Relaxed point defects in Lu4Al2O9 (P21/c)

Each is one defect in a periodic cell, named by the atoms that it adds and removes. Nearby atoms may have rearranged, and its site needn't be the most stable one. Unless it was free, the lattice is the bulk crystal's, which may come from another functional.

O in place of one Lu atom (Al16Lu31O73, charge -3), loosely relaxed in r2SCAN:
120
Lattice="-3.771 0 -10.4971 7.1852 -10.2669 0.005 -7.1852 -10.2669 -0.005" pbc="T T T"
O -4.445 -13.035 -10.281
O -4.29 -2.789 -10.311
O -1.457 -13.133 -10.149
O -8.451 -12.97 -10.043
Lu -6.4 -11.581 -9.896
Lu 0.772 -11.504 -9.894
Lu -2.872 -11.48 -9.756
Lu -2.893 -1.206 -9.649
O -8.169 -10.315 -9.314
O -4.7 -10.176 -9.324
O 2.511 -10.146 -9.263
Al -6.598 -6.853 -9.332
Al 0.542 -6.876 -9.297
O -8.206 -7.539 -9.179
O -1.051 -7.513 -9.223
Al -2.653 -6.897 -9.164
Al -2.631 -17.136 -9.12
O -0.997 -10.598 -9.097
O -2.791 -15.444 -8.902
O -6.525 -5.166 -8.907
O -2.751 -5.191 -8.811
O -6.505 -15.476 -8.743
Lu -4.601 -14.319 -8.408
Lu -4.593 -4.078 -8.443
Lu -1.107 -14.153 -8.236
Lu -1.065 -3.934 -8.192
O -6.223 -12.828 -8.058
O 0.957 -12.839 -8.111
O 1.108 -7.762 -7.886
O -6.025 -7.689 -7.918
O -3.189 -12.788 -7.84
O -3.19 -2.547 -7.826
O -3.049 -7.75 -7.661
O -3.061 -17.984 -7.649
Lu -0.99 -9.083 -7.588
Lu -8.182 -9.078 -7.498
Lu -4.637 -9.232 -7.291
Lu 2.531 -9.229 -7.213
O -6.494 -10.308 -6.801
O 4.459 -10.315 -6.802
O -2.766 -10.264 -6.678
O 0.728 -10.327 -6.703
Al -6.608 -12.006 -6.552
Al 0.576 -12.035 -6.586
O -1.04 -12.691 -6.459
O -1.105 -15.444 -6.419
O -4.544 -15.28 -6.352
Al -2.638 -11.967 -6.398
O -1.063 -5.187 -6.39
O -4.573 -5.041 -6.383
O -1.026 -2.432 -6.444
Al -2.629 -1.731 -6.387
Lu -6.383 -6.346 -6.147
Lu 0.837 -6.346 -6.142
Lu -2.813 -6.437 -5.914
Lu -2.84 -16.736 -5.795
O -0.825 -18.093 -5.675
O -0.745 -7.847 -5.687
O -4.98 -7.858 -5.438
O 2.359 -7.798 -5.43
O 1.1 -12.738 -5.081
O -6.06 -12.623 -5.031
O -3.021 -12.667 -4.827
O -3.042 -2.416 -4.835
Lu -1.007 -14.087 -4.63
Lu -0.974 -3.835 -4.617
Lu 2.546 -14.198 -4.356
Lu -4.647 -14.15 -4.376
O 0.73 -15.512 -4.157
Al -1.138 -18.865 -4.122
Al -1.17 -8.53 -4.138
O -2.782 -7.841 -4.114
O 0.743 -5.192 -4.122
O -2.735 -5.086 -4.129
O -2.771 -15.345 -4.039
O -8.274 -10.327 -4.033
O -2.715 -18.128 -3.924
Al -4.398 -8.496 -3.936
Al 2.806 -8.451 -3.857
O -1.096 -10.231 -3.813
O 2.662 -10.166 -3.755
O -4.526 -10.196 -3.695
Lu 0.822 -11.264 -3.23
Lu -6.393 -11.249 -3.133
Lu -2.805 -11.415 -2.994
Lu 4.352 -11.43 -3.032
O -0.765 -12.793 -2.865
O -0.753 -2.563 -2.853
O -0.398 -18.206 -2.687
O -0.664 -7.714 -2.667
O -4.947 -12.79 -2.575
O 2.319 -12.749 -2.637
O 2.374 -7.464 -2.522
O -4.696 -7.656 -2.427
Lu -2.722 -6.35 -2.319
Lu -2.898 -16.598 -2.175
Lu 0.789 -16.478 -2.128
Lu 0.772 -6.188 -1.991
O 2.675 -15.306 -1.774
O -1.002 -15.317 -1.679
O -1.103 -5.038 -1.633
O 2.656 -5.027 -1.454
Al -1.136 -13.627 -1.361
O -2.756 -12.95 -1.262
O 5.648 -10.824 -1.33
Al -1.164 -3.341 -1.336
Al 2.796 -13.661 -1.222
O 4.397 -12.996 -1.166
O 0.574 -10.583 -1.213
O -2.746 -10.174 -1.159
O 4.335 -10.038 -1.168
Al -4.379 -13.601 -1.145
O -6.147 -10.305 -1.076
Lu -0.834 -8.998 -0.798
Lu -0.827 -19.156 -0.704
Lu -4.488 -8.895 -0.585
O -2.572 -7.503 -0.435
O -2.191 -17.518 -0.34
O 0.735 -17.74 -0.205
O 0.274 -7.287 -0.107

O in place of one Lu atom (Al16Lu31O73, charge -5), loosely relaxed in r2SCAN:
120
Lattice="-3.771 0 -10.4971 7.1852 -10.2669 0.005 -7.1852 -10.2669 -0.005" pbc="T T T"
O -4.249 -2.793 -10.31
O -8.402 -12.992 -10.096
O -4.713 -12.999 -10.102
O -1.116 -12.931 -9.945
Lu -6.424 -11.633 -9.898
Lu -2.891 -11.784 -9.808
Lu 0.624 -11.71 -9.778
Lu -2.885 -1.24 -9.664
O -4.693 -10.168 -9.407
O -3.269 -15.596 -9.26
O -8.224 -10.289 -9.324
O -1.078 -10.321 -9.271
O 2.571 -10.133 -9.35
O -1.033 -7.562 -9.274
O -8.236 -7.453 -9.27
Al -6.561 -6.958 -9.298
Al 0.59 -6.88 -9.297
Al -2.722 -17.183 -9.196
Al -2.649 -6.894 -9.16
O -2.69 -5.192 -8.938
O -6.53 -15.497 -8.776
O -6.061 -5.471 -8.643
Lu -4.61 -14.309 -8.352
Lu -4.526 -4.057 -8.39
Lu -1.052 -3.908 -8.181
O -6.358 -12.879 -8.045
O 1.359 -12.656 -7.957
O -6.164 -7.959 -7.91
O 1.105 -7.756 -7.875
O -2.961 -2.573 -7.872
O -3.519 -12.509 -7.763
O -3.016 -18.02 -7.654
O -3.055 -7.735 -7.678
Lu -8.142 -9.06 -7.506
Lu -0.988 -9.109 -7.471
Lu -4.599 -9.335 -7.337
Lu 2.548 -9.262 -7.289
O -6.451 -10.362 -6.736
O 0.702 -10.299 -6.731
O 4.459 -10.316 -6.732
Al -6.557 -12.057 -6.532
Al 0.61 -12.032 -6.53
O -2.671 -10.193 -6.543
O -1.019 -12.578 -6.423
Al -2.623 -11.946 -6.408
O -1.045 -5.202 -6.37
Al -2.575 -1.738 -6.391
O -1.053 -15.58 -6.328
O -4.531 -15.34 -6.322
Lu -6.317 -6.302 -6.301
O -4.422 -5.031 -6.344
O -0.978 -2.422 -6.337
Lu 0.857 -6.375 -6.107
Lu -2.756 -16.722 -5.852
Lu -2.805 -6.505 -5.832
O -0.702 -18.175 -5.64
O -0.769 -7.853 -5.626
O -4.847 -7.815 -5.485
O 2.244 -7.908 -5.399
O -6.035 -12.703 -5.009
O 1.131 -12.723 -5.006
O -3.073 -12.659 -4.86
O -2.961 -2.42 -4.851
Lu -0.944 -14.075 -4.77
Lu -0.945 -3.832 -4.602
Lu -4.568 -14.188 -4.373
Lu 2.622 -14.201 -4.379
Al -1.11 -18.763 -4.058
O 0.825 -15.493 -4.117
O -2.727 -15.359 -4.077
O 0.794 -5.235 -4.086
O -2.665 -5.113 -4.072
O -2.75 -18.144 -4.037
Al -1.114 -8.526 -4.043
O -2.743 -7.873 -3.982
Al -4.387 -8.475 -3.939
Al 2.809 -8.528 -3.876
O -4.514 -10.179 -3.704
O -8.159 -10.158 -3.562
O 2.692 -10.219 -3.596
O -0.953 -10.16 -3.479
Lu -6.285 -11.328 -3.185
O -0.914 -12.789 -3.007
Lu 0.918 -11.55 -2.979
Lu -2.737 -11.473 -3.009
Lu 4.405 -11.499 -2.926
O 2.684 -12.79 -2.756
O -0.756 -2.536 -2.809
O -0.628 -17.882 -2.628
O -4.894 -12.854 -2.569
O -0.59 -7.622 -2.646
O 2.464 -7.667 -2.374
O -4.765 -7.64 -2.433
Lu -2.646 -16.582 -2.258
Lu -2.714 -6.304 -2.239
Lu 0.821 -16.348 -2.005
Lu 0.851 -6.165 -2.019
O -1.041 -15.295 -1.602
O 2.764 -15.299 -1.603
O -0.997 -5.068 -1.566
O 2.778 -5.084 -1.528
Al -0.909 -13.562 -1.328
O -2.662 -12.949 -1.306
Al -1.143 -3.371 -1.299
Al -4.244 -13.658 -1.165
O 0.853 -13.121 -1.236
O -6.235 -10.401 -1.152
O -2.793 -10.205 -1.164
Al 2.649 -13.578 -1.112
O 4.448 -13.003 -1.118
O 0.962 -10.29 -1.103
O 4.408 -10.228 -1.088
Lu -0.871 -19.354 -0.873
Lu -0.863 -9.071 -0.89
Lu 2.66 -8.989 -0.559
Lu -4.545 -8.908 -0.597
O -2.491 -7.562 -0.419
O 4.768 -7.521 -0.374
O 0.666 -17.965 -0.228
O 0.556 -7.512 -0.183

O in place of one Lu atom (Al16Lu31O73, charge -2, atomic moments summing to 0.9 μB), loosely relaxed in r2SCAN:
120
Lattice="-3.771 0 -10.4971 7.1852 -10.2669 0.005 -7.1852 -10.2669 -0.005" pbc="T T T"
O -4.397 -13.06 -10.29
O -4.315 -2.748 -10.32
O -1.338 -13.075 -10.121
O -8.452 -12.972 -10.052
Lu -6.401 -11.581 -9.899
Lu 0.734 -11.573 -9.861
Lu -2.897 -11.501 -9.762
Lu -2.888 -1.217 -9.646
O -8.172 -10.315 -9.338
O -4.696 -10.188 -9.317
O 2.489 -10.168 -9.344
Al -6.582 -6.869 -9.334
Al 0.559 -6.887 -9.313
O -8.192 -7.55 -9.201
O -1.04 -7.51 -9.199
Al -2.644 -6.901 -9.157
Al -2.607 -17.133 -9.123
O -0.995 -10.571 -9.077
O -2.761 -15.44 -8.919
O -6.504 -5.186 -8.9
O -6.488 -15.468 -8.822
O -2.743 -5.19 -8.826
Lu -4.584 -14.341 -8.418
Lu -4.585 -4.093 -8.449
Lu -1.089 -14.175 -8.221
Lu -1.038 -3.963 -8.223
O 0.954 -12.858 -8.101
O -6.195 -12.84 -8.073
O -6.032 -7.719 -7.914
O 1.128 -7.739 -7.881
O -3.156 -12.805 -7.849
O -3.216 -2.538 -7.842
O -3.039 -17.991 -7.661
O -3.039 -7.747 -7.648
Lu -8.164 -9.077 -7.506
Lu -0.98 -9.032 -7.546
Lu -4.621 -9.244 -7.28
Lu 2.542 -9.231 -7.252
O -6.485 -10.321 -6.786
O 0.733 -10.328 -6.753
O 4.471 -10.315 -6.812
O -2.733 -10.277 -6.702
Al -6.595 -12.024 -6.574
Al 0.589 -12.033 -6.581
O -1.02 -2.44 -6.484
O -1.086 -15.469 -6.414
O -4.53 -15.3 -6.357
O -1.02 -12.704 -6.445
Al -2.618 -11.98 -6.403
O -1.032 -5.183 -6.389
O -4.559 -5.05 -6.395
Al -2.62 -1.736 -6.421
Lu -6.365 -6.366 -6.146
Lu 0.861 -6.359 -6.106
Lu -2.797 -6.429 -5.901
Lu -2.822 -16.76 -5.798
O -0.803 -18.124 -5.665
O -0.731 -7.844 -5.668
O -4.955 -7.864 -5.439
O 2.38 -7.833 -5.446
O 1.141 -12.71 -5.084
O -6.07 -12.655 -5.045
O -3.011 -2.418 -4.862
O -3.018 -12.669 -4.833
Lu -0.993 -14.112 -4.628
Lu -0.943 -3.818 -4.62
Lu -4.622 -14.163 -4.383
Lu 2.562 -14.194 -4.399
O 0.766 -15.504 -4.155
Al -1.119 -18.844 -4.09
Al -1.153 -8.528 -4.118
O -2.761 -7.831 -4.104
O 0.758 -5.188 -4.112
O -2.716 -5.069 -4.124
O -2.755 -15.354 -4.049
O -2.705 -18.133 -3.926
Al -4.375 -8.487 -3.931
Al 2.821 -8.465 -3.865
O -8.262 -10.296 -3.845
O -1.066 -10.23 -3.812
O 2.692 -10.184 -3.751
O -4.486 -10.189 -3.688
Lu -6.332 -11.27 -3.188
Lu 0.84 -11.281 -3.228
Lu 4.336 -11.484 -3.071
Lu -2.762 -11.422 -3.002
O -0.756 -12.8 -2.875
O -0.758 -2.504 -2.844
O -0.387 -18.128 -2.686
O -0.65 -7.712 -2.651
O -4.925 -12.81 -2.579
O 2.334 -12.789 -2.648
O 2.384 -7.464 -2.543
O -4.687 -7.647 -2.425
Lu -2.697 -6.341 -2.311
Lu -2.867 -16.613 -2.179
Lu 0.827 -16.433 -2.111
Lu 0.796 -6.195 -1.979
O -0.996 -15.319 -1.683
O 2.735 -15.307 -1.686
O -1.079 -5.024 -1.622
Al -1.12 -13.631 -1.364
O 2.686 -5.041 -1.448
O 4.724 -10.155 -1.279
Al -1.134 -3.333 -1.349
Al 2.852 -13.639 -1.21
O -2.734 -12.946 -1.25
O 4.449 -12.909 -1.213
O 0.56 -10.615 -1.208
O -2.744 -10.177 -1.165
Al -4.353 -13.614 -1.145
O -6.242 -10.327 -1.118
O 3.332 -10.278 -0.938
Lu -0.821 -9.004 -0.799
Lu -0.748 -19.137 -0.738
Lu -4.469 -8.896 -0.598
O -2.557 -7.523 -0.438
O 4.989 -7.324 -0.348
O 0.743 -17.728 -0.205
O 0.288 -7.3 -0.099

O in place of one Lu atom (Al16Lu31O73, charge -4, atomic moments summing to 0.9 μB), loosely relaxed in r2SCAN:
120
Lattice="-3.771 0 -10.4971 7.1852 -10.2669 0.005 -7.1852 -10.2669 -0.005" pbc="T T T"
O -4.277 -2.774 -10.305
O -4.583 -12.985 -10.166
O -8.413 -12.99 -10.096
O -1.137 -12.92 -9.935
Lu -6.424 -11.608 -9.903
Lu 0.655 -11.697 -9.783
Lu -2.86 -11.676 -9.71
Lu -2.886 -1.241 -9.653
O -4.685 -10.164 -9.398
O 2.556 -10.142 -9.353
O -3.256 -15.595 -9.271
O -8.203 -10.304 -9.33
O -1.06 -10.307 -9.273
O -8.235 -7.467 -9.277
O -1.031 -7.548 -9.266
Al -6.561 -6.964 -9.296
Al 0.595 -6.874 -9.301
Al -2.718 -17.189 -9.199
Al -2.651 -6.89 -9.159
O -2.699 -5.187 -8.944
O -6.512 -15.486 -8.788
O -6.066 -5.474 -8.642
Lu -4.534 -4.06 -8.388
Lu -4.588 -14.324 -8.343
Lu -1.057 -3.912 -8.187
O -6.336 -12.876 -8.08
O 1.349 -12.657 -7.967
O -6.167 -7.964 -7.907
O 1.109 -7.752 -7.879
O -2.969 -2.582 -7.86
O -3.012 -18.021 -7.657
O -3.521 -12.503 -7.747
O -3.059 -7.727 -7.675
Lu -8.139 -9.071 -7.507
Lu -0.979 -9.087 -7.465
Lu -4.599 -9.328 -7.312
Lu 2.548 -9.262 -7.289
O -6.45 -10.371 -6.74
O 0.697 -10.294 -6.723
O 4.457 -10.326 -6.739
Al -6.551 -12.068 -6.546
Al 0.604 -12.028 -6.541
O -2.661 -10.192 -6.549
O -1.02 -12.585 -6.419
Al -2.618 -11.943 -6.389
O -1.051 -5.194 -6.37
Al -2.58 -1.745 -6.379
O -1.05 -15.575 -6.32
O -4.524 -15.332 -6.326
Lu -6.326 -6.307 -6.31
O -4.44 -5.02 -6.332
O -0.977 -2.432 -6.339
Lu 0.853 -6.366 -6.117
Lu -2.749 -16.725 -5.855
Lu -2.811 -6.492 -5.832
O -0.705 -18.182 -5.642
O -0.772 -7.837 -5.628
O -4.851 -7.815 -5.485
O 2.242 -7.899 -5.407
O -6.026 -12.706 -5.019
O 1.139 -12.699 -5.011
Lu -0.949 -14.083 -4.772
O -3.051 -12.666 -4.84
O -2.983 -2.409 -4.821
Lu -0.944 -3.838 -4.595
Lu -4.568 -14.19 -4.364
Lu 2.601 -14.205 -4.387
Al -1.114 -18.774 -4.06
O 0.824 -15.482 -4.096
O -2.723 -15.359 -4.077
Al -1.122 -8.511 -4.052
O 0.793 -5.234 -4.091
O -2.681 -5.1 -4.062
O -2.749 -18.14 -4.038
O -2.749 -7.861 -3.988
Al -4.388 -8.473 -3.938
Al 2.813 -8.519 -3.889
O -4.509 -10.179 -3.704
O -8.19 -10.173 -3.559
O 2.698 -10.217 -3.628
O -0.968 -10.158 -3.528
Lu -6.29 -11.326 -3.19
Lu 0.892 -11.42 -3.089
O -0.869 -12.77 -2.983
Lu -2.754 -11.465 -3.002
Lu 4.398 -11.499 -2.924
O -0.755 -2.533 -2.805
O 2.545 -12.793 -2.679
O -0.622 -17.897 -2.63
O -4.877 -12.836 -2.57
O -0.589 -7.633 -2.643
O 2.459 -7.673 -2.383
O -4.764 -7.645 -2.432
Lu -2.659 -16.595 -2.264
Lu -2.705 -6.315 -2.237
Lu 0.823 -16.366 -1.999
Lu 0.852 -6.161 -2.022
O -1.052 -15.314 -1.61
O 2.78 -15.336 -1.555
O -0.992 -5.069 -1.564
O 2.773 -5.081 -1.541
Al -0.954 -13.592 -1.369
O -2.661 -12.96 -1.281
Al -1.136 -3.373 -1.301
Al -4.257 -13.659 -1.162
O 0.864 -13.243 -1.214
O -6.236 -10.402 -1.151
O -2.776 -10.209 -1.169
Al 2.7 -13.634 -1.058
O 4.438 -13.019 -1.144
O 0.962 -10.327 -1.114
O 4.393 -10.243 -1.095
Lu -0.876 -19.363 -0.875
Lu -0.86 -9.066 -0.88
Lu 2.664 -8.965 -0.56
Lu -4.543 -8.914 -0.6
O -2.482 -7.568 -0.416
O 4.752 -7.535 -0.38
O 0.662 -17.973 -0.229
O 0.577 -7.529 -0.186

O in place of one Al atom (Al15Lu32O73, charge +1, atomic moments summing to 1.8 μB), loosely relaxed in r2SCAN:
120
Lattice="-3.771 0 -10.4971 7.1852 -10.2669 0.005 -7.1852 -10.2669 -0.005" pbc="T T T"
O -4.405 -12.99 -10.313
O -4.291 -2.751 -10.29
O -1.318 -13.002 -10.079
Lu -6.38 -11.637 -9.944
Lu 0.705 -11.561 -9.859
O -8.335 -12.643 -9.77
Lu -2.91 -11.505 -9.647
Lu -2.982 -1.199 -9.57
O -1.039 -10.317 -9.357
O -4.672 -10.158 -9.362
O 2.44 -10.148 -9.352
O -8.193 -10.353 -9.336
O -8.231 -7.622 -9.304
O -1.05 -7.56 -9.303
Al -6.634 -6.883 -9.339
Al 0.562 -6.876 -9.342
Al -2.65 -17.193 -9.177
Al -2.651 -6.868 -9.183
O -2.72 -5.153 -8.972
O -6.511 -15.463 -8.9
O -2.74 -15.489 -8.941
O -6.512 -5.203 -8.913
Lu -4.578 -14.365 -8.474
Lu -4.595 -4.099 -8.434
Lu -1.07 -14.208 -8.222
Lu -1.037 -3.94 -8.194
O 0.947 -12.876 -8.089
O -6.119 -12.865 -8.021
O -6.096 -7.732 -7.908
O 1.091 -7.733 -7.917
O -3.128 -12.868 -7.843
O -3.229 -2.572 -7.782
O -3.035 -18.018 -7.674
O -3.049 -7.706 -7.688
Lu -8.147 -9.094 -7.511
Lu -1.001 -9.074 -7.534
Lu -4.643 -9.23 -7.313
Lu 2.523 -9.222 -7.275
O -6.468 -10.33 -6.769
O -2.737 -10.326 -6.814
O 0.686 -10.342 -6.84
O 4.454 -10.327 -6.83
Al 0.596 -12.042 -6.577
Al -6.554 -12.037 -6.542
O -1.036 -15.475 -6.408
O -4.533 -15.349 -6.423
O -1.015 -12.709 -6.419
Al -2.624 -12.012 -6.397
O -1.07 -5.189 -6.398
O -4.534 -5.063 -6.383
O -0.994 -2.43 -6.449
Al -2.61 -1.739 -6.387
Lu -6.329 -6.376 -6.117
Lu 0.817 -6.379 -6.142
Lu -2.776 -16.742 -5.902
Lu -2.816 -6.475 -5.853
O -0.756 -18.14 -5.676
O -0.8 -7.855 -5.691
O -4.902 -7.9 -5.436
O 2.249 -7.868 -5.435
O 1.166 -12.649 -5.053
O -6.04 -12.65 -4.975
O -3.047 -12.647 -4.809
O -2.973 -2.383 -4.803
Lu -0.93 -14.09 -4.627
Lu -0.962 -3.812 -4.619
Lu -4.578 -14.238 -4.533
Lu 2.596 -14.157 -4.4
O 0.77 -5.236 -4.164
Al -1.13 -18.786 -4.101
O -2.746 -18.119 -4.078
O 0.792 -15.479 -4.114
O -2.699 -15.351 -4.125
Al -1.147 -8.54 -4.123
O -2.717 -5.08 -4.097
O -2.762 -7.874 -4.014
Al -4.38 -8.531 -3.904
Al 2.809 -8.445 -3.9
O -0.991 -10.228 -3.759
O -8.179 -10.185 -3.634
O -4.498 -10.235 -3.577
O 2.709 -10.139 -3.606
Lu 0.9 -11.301 -3.194
Lu -6.374 -11.291 -3.145
Lu -2.683 -11.399 -2.995
Lu 4.384 -11.457 -2.942
O -0.712 -12.791 -2.841
O -0.764 -2.514 -2.814
O -0.648 -17.898 -2.666
O -0.589 -7.727 -2.684
O 2.366 -12.789 -2.594
O -5.087 -13.182 -2.539
O -4.768 -7.666 -2.42
O 2.502 -7.535 -2.407
Lu -2.577 -16.635 -2.332
Lu -2.739 -6.326 -2.275
Lu 0.73 -6.196 -2.12
Lu 0.838 -16.411 -2.045
O 2.684 -4.975 -1.796
O -1.013 -15.301 -1.584
O 2.739 -15.326 -1.583
O -1.034 -5.054 -1.605
O -4.743 -13.916 -1.411
Al -1.203 -13.602 -1.354
O -2.775 -12.829 -1.309
Al -1.106 -3.356 -1.31
Al 2.861 -13.646 -1.151
O 4.472 -12.952 -1.156
O -2.723 -10.143 -1.171
O -6.283 -10.366 -1.11
O 0.919 -10.333 -1.138
O 4.413 -10.179 -1.143
Lu -0.886 -19.286 -0.843
Lu -0.863 -9.002 -0.808
Lu -4.521 -8.975 -0.642
Lu 2.648 -8.927 -0.635
O -2.471 -7.498 -0.429
O 4.712 -7.494 -0.433
O 0.572 -17.793 -0.215
O 0.585 -7.473 -0.228

O in place of one Al atom (Al15Lu32O73, charge -1), loosely relaxed in r2SCAN:
120
Lattice="-3.771 0 -10.4971 7.1852 -10.2669 0.005 -7.1852 -10.2669 -0.005" pbc="T T T"
O -4.236 -13.113 -10.303
O -4.343 -2.741 -10.276
O -1.262 -12.996 -10.071
Lu -6.586 -11.655 -9.926
Lu 0.756 -11.582 -9.866
O -8.382 -12.803 -9.724
Lu -2.917 -11.525 -9.652
Lu -2.856 -1.264 -9.622
O -8.242 -10.201 -9.352
O -4.659 -10.167 -9.36
O 2.471 -10.156 -9.352
O -1.019 -10.326 -9.345
O -1.048 -7.556 -9.295
O -8.222 -7.512 -9.287
Al -6.609 -6.854 -9.333
Al 0.581 -6.91 -9.326
Al -2.655 -17.165 -9.167
Al -2.664 -6.893 -9.171
O -6.448 -15.514 -8.859
O -2.734 -15.474 -8.896
O -6.481 -5.179 -8.902
O -2.754 -5.184 -8.945
Lu -4.557 -14.355 -8.446
Lu -4.582 -4.071 -8.422
Lu -0.997 -3.98 -8.264
Lu -1.059 -14.192 -8.208
O 0.923 -12.879 -8.081
O -6.104 -12.867 -8.05
O 1.085 -7.784 -7.906
O -6.073 -7.727 -7.914
O -3.104 -12.854 -7.82
O -3.045 -18.022 -7.686
O -3.037 -7.739 -7.677
O -3.352 -2.466 -7.746
Lu -8.157 -9.066 -7.522
Lu -0.988 -9.092 -7.52
Lu -4.644 -9.257 -7.32
Lu 2.551 -9.26 -7.288
O -6.486 -10.346 -6.795
O -2.732 -10.326 -6.77
O 0.701 -10.347 -6.813
O 4.497 -10.278 -6.717
Al -6.571 -12.057 -6.575
Al 0.612 -12.046 -6.568
O -1.016 -2.451 -6.507
O -1.014 -15.474 -6.417
O -4.528 -15.352 -6.377
O -1.001 -12.699 -6.39
Al -2.617 -12.016 -6.36
O -1.072 -5.226 -6.399
O -4.522 -5.065 -6.373
Al -2.609 -1.715 -6.378
Lu -6.318 -6.375 -6.117
Lu 0.826 -6.381 -6.142
Lu -2.777 -16.733 -5.902
Lu -2.801 -6.48 -5.853
O -0.75 -18.122 -5.659
O -0.783 -7.889 -5.669
O -4.902 -7.906 -5.445
O 2.255 -7.884 -5.437
O 1.204 -12.646 -5.055
O -6.063 -12.697 -5.028
O -3.03 -12.689 -4.794
O -2.946 -2.392 -4.796
Lu -0.955 -3.814 -4.659
Lu -0.934 -14.099 -4.618
Lu -4.585 -14.261 -4.411
Lu 2.611 -14.163 -4.395
O -2.649 -15.381 -4.154
O 0.72 -5.25 -4.174
Al -1.138 -18.794 -4.096
O -2.751 -18.121 -4.067
O 0.81 -15.485 -4.119
Al -1.149 -8.559 -4.093
O -2.71 -5.086 -4.089
O -2.76 -7.872 -4.02
Al -4.374 -8.54 -3.914
Al 2.808 -8.464 -3.9
O -8.192 -10.203 -3.657
O -1.017 -10.238 -3.675
O -4.5 -10.243 -3.642
O 2.712 -10.16 -3.613
Lu -6.342 -11.311 -3.178
Lu 0.886 -11.311 -3.188
Lu -2.757 -11.493 -2.902
Lu 4.398 -11.459 -2.948
O -0.674 -12.833 -2.85
O -0.72 -2.548 -2.821
O -0.644 -17.913 -2.659
O -0.594 -7.708 -2.673
O -4.894 -12.934 -2.589
O 2.364 -12.798 -2.59
O -4.768 -7.651 -2.444
O 2.483 -7.577 -2.402
Lu -2.604 -16.608 -2.326
Lu -2.723 -6.335 -2.277
Lu 0.833 -16.408 -2.056
Lu 0.751 -6.16 -2.103
O 2.665 -4.928 -2.124
O -1.014 -15.313 -1.607
O 2.742 -15.332 -1.571
O -5.037 -13.944 -1.551
O -1.047 -5.071 -1.569
Al -1.157 -13.603 -1.326
Al -1.085 -3.368 -1.313
O 4.486 -12.956 -1.199
O -2.671 -12.8 -1.216
O -2.792 -10.108 -1.172
Al 2.873 -13.648 -1.149
O -6.28 -10.348 -1.147
O 0.923 -10.345 -1.136
O 4.426 -10.182 -1.144
Lu -0.867 -19.3 -0.824
Lu -0.892 -9.038 -0.814
Lu -4.534 -8.919 -0.613
Lu 2.642 -8.945 -0.626
O -2.462 -7.49 -0.417
O 4.71 -7.499 -0.43
O 0.572 -17.772 -0.205
O 0.583 -7.503 -0.218

O in place of one Al atom (Al15Lu32O73, charge -3), loosely relaxed in r2SCAN:
120
Lattice="-3.771 0 -10.4971 7.1852 -10.2669 0.005 -7.1852 -10.2669 -0.005" pbc="T T T"
O -4.374 -13.05 -10.299
O -4.551 -2.76 -10.171
O -1.248 -13.023 -10.101
Lu -6.5 -11.689 -9.963
Lu 0.818 -11.635 -9.899
Lu -2.777 -1.468 -9.94
O -8.22 -12.862 -9.727
Lu -2.904 -11.543 -9.671
O -8.235 -10.252 -9.393
O 2.525 -10.2 -9.404
O -1.024 -10.357 -9.31
O -4.624 -10.159 -9.342
O -8.223 -7.526 -9.305
Al -6.611 -6.862 -9.314
Al 0.593 -6.919 -9.315
Al -2.651 -17.159 -9.167
O -1.036 -7.56 -9.242
Al -2.652 -6.898 -9.135
O -2.733 -15.463 -8.903
O -2.769 -5.195 -8.901
O -6.432 -15.529 -8.818
O -6.491 -5.203 -8.83
Lu -4.562 -14.359 -8.386
Lu -4.594 -4.054 -8.397
Lu -1.061 -14.172 -8.191
Lu -1.008 -3.977 -8.239
O 0.899 -12.88 -8.031
O -6.048 -12.844 -8.021
O -6.082 -7.756 -7.908
O 1.121 -7.808 -7.917
O -3.216 -2.503 -7.857
O -3.08 -12.854 -7.823
O -3.029 -18.023 -7.691
O -3.039 -7.759 -7.654
Lu -8.175 -9.11 -7.541
Lu -0.977 -9.115 -7.498
Lu -4.644 -9.268 -7.298
Lu 2.591 -9.3 -7.343
O 0.724 -10.347 -6.792
O -6.483 -10.348 -6.746
O -2.747 -10.339 -6.718
O 4.51 -10.284 -6.688
Al -6.535 -12.07 -6.549
Al 0.584 -12.038 -6.533
O -0.979 -2.46 -6.484
O -1.014 -15.458 -6.427
O -1.062 -5.25 -6.401
O -4.529 -5.07 -6.363
Al -2.586 -1.735 -6.44
O -4.511 -15.343 -6.35
O -1.032 -12.677 -6.347
Al -2.663 -12.036 -6.318
Lu -6.338 -6.373 -6.134
Lu 0.872 -6.367 -6.131
Lu -2.807 -16.71 -5.88
Lu -2.795 -6.475 -5.856
O -0.785 -18.111 -5.688
O -0.746 -7.884 -5.667
O 2.3 -7.887 -5.474
O -4.914 -7.886 -5.437
O -6.008 -12.699 -5.017
O 1.173 -12.681 -5.041
O -3.009 -2.424 -4.887
O -3.063 -12.67 -4.725
Lu -0.905 -14.103 -4.603
Lu -0.94 -3.832 -4.649
Lu 2.615 -14.177 -4.392
O -2.578 -15.363 -4.167
O 0.717 -5.265 -4.173
Al -1.167 -18.749 -4.108
O 0.81 -15.502 -4.122
Lu -4.586 -14.276 -4.073
Al -1.109 -8.505 -4.075
O -2.714 -5.096 -4.109
O -2.779 -18.077 -4.021
O -2.739 -7.865 -4.047
Al -4.361 -8.496 -3.907
Al 2.804 -8.522 -3.935
O 2.72 -10.234 -3.775
O -8.277 -10.159 -3.717
O -4.47 -10.202 -3.667
O -0.948 -10.192 -3.692
Lu -6.383 -11.227 -3.31
Lu 0.925 -11.31 -3.183
Lu 4.408 -11.484 -3.007
Lu -2.688 -11.377 -2.961
O -0.871 -2.433 -2.994
O -0.648 -12.808 -2.845
O -0.55 -17.95 -2.688
O 2.379 -12.808 -2.595
O -0.626 -7.662 -2.63
O -5.371 -12.895 -2.462
O 2.341 -7.82 -2.407
O -4.728 -7.629 -2.426
Lu -2.694 -16.554 -2.313
Lu -2.641 -6.308 -2.268
O 2.756 -5.169 -2.206
Lu 0.831 -16.411 -2.056
Lu 0.862 -6.116 -2.061
O -1.003 -5.002 -1.668
O -1.015 -15.294 -1.603
O 2.769 -15.334 -1.584
Al -1.217 -13.586 -1.357
O -2.739 -12.766 -1.356
Al -0.873 -3.275 -1.396
O 4.557 -12.962 -1.258
O 1.003 -2.967 -1.273
Al 2.958 -13.655 -1.175
O -6.255 -10.265 -1.23
O 4.414 -10.199 -1.16
O -2.743 -10.071 -1.171
O 0.937 -10.368 -1.124
Lu -0.865 -19.295 -0.855
Lu -0.848 -8.996 -0.804
Lu 2.673 -8.953 -0.59
Lu -4.527 -8.923 -0.623
O -2.416 -7.456 -0.39
O 4.688 -7.515 -0.427
O 0.545 -17.746 -0.197
O 0.602 -7.49 -0.178
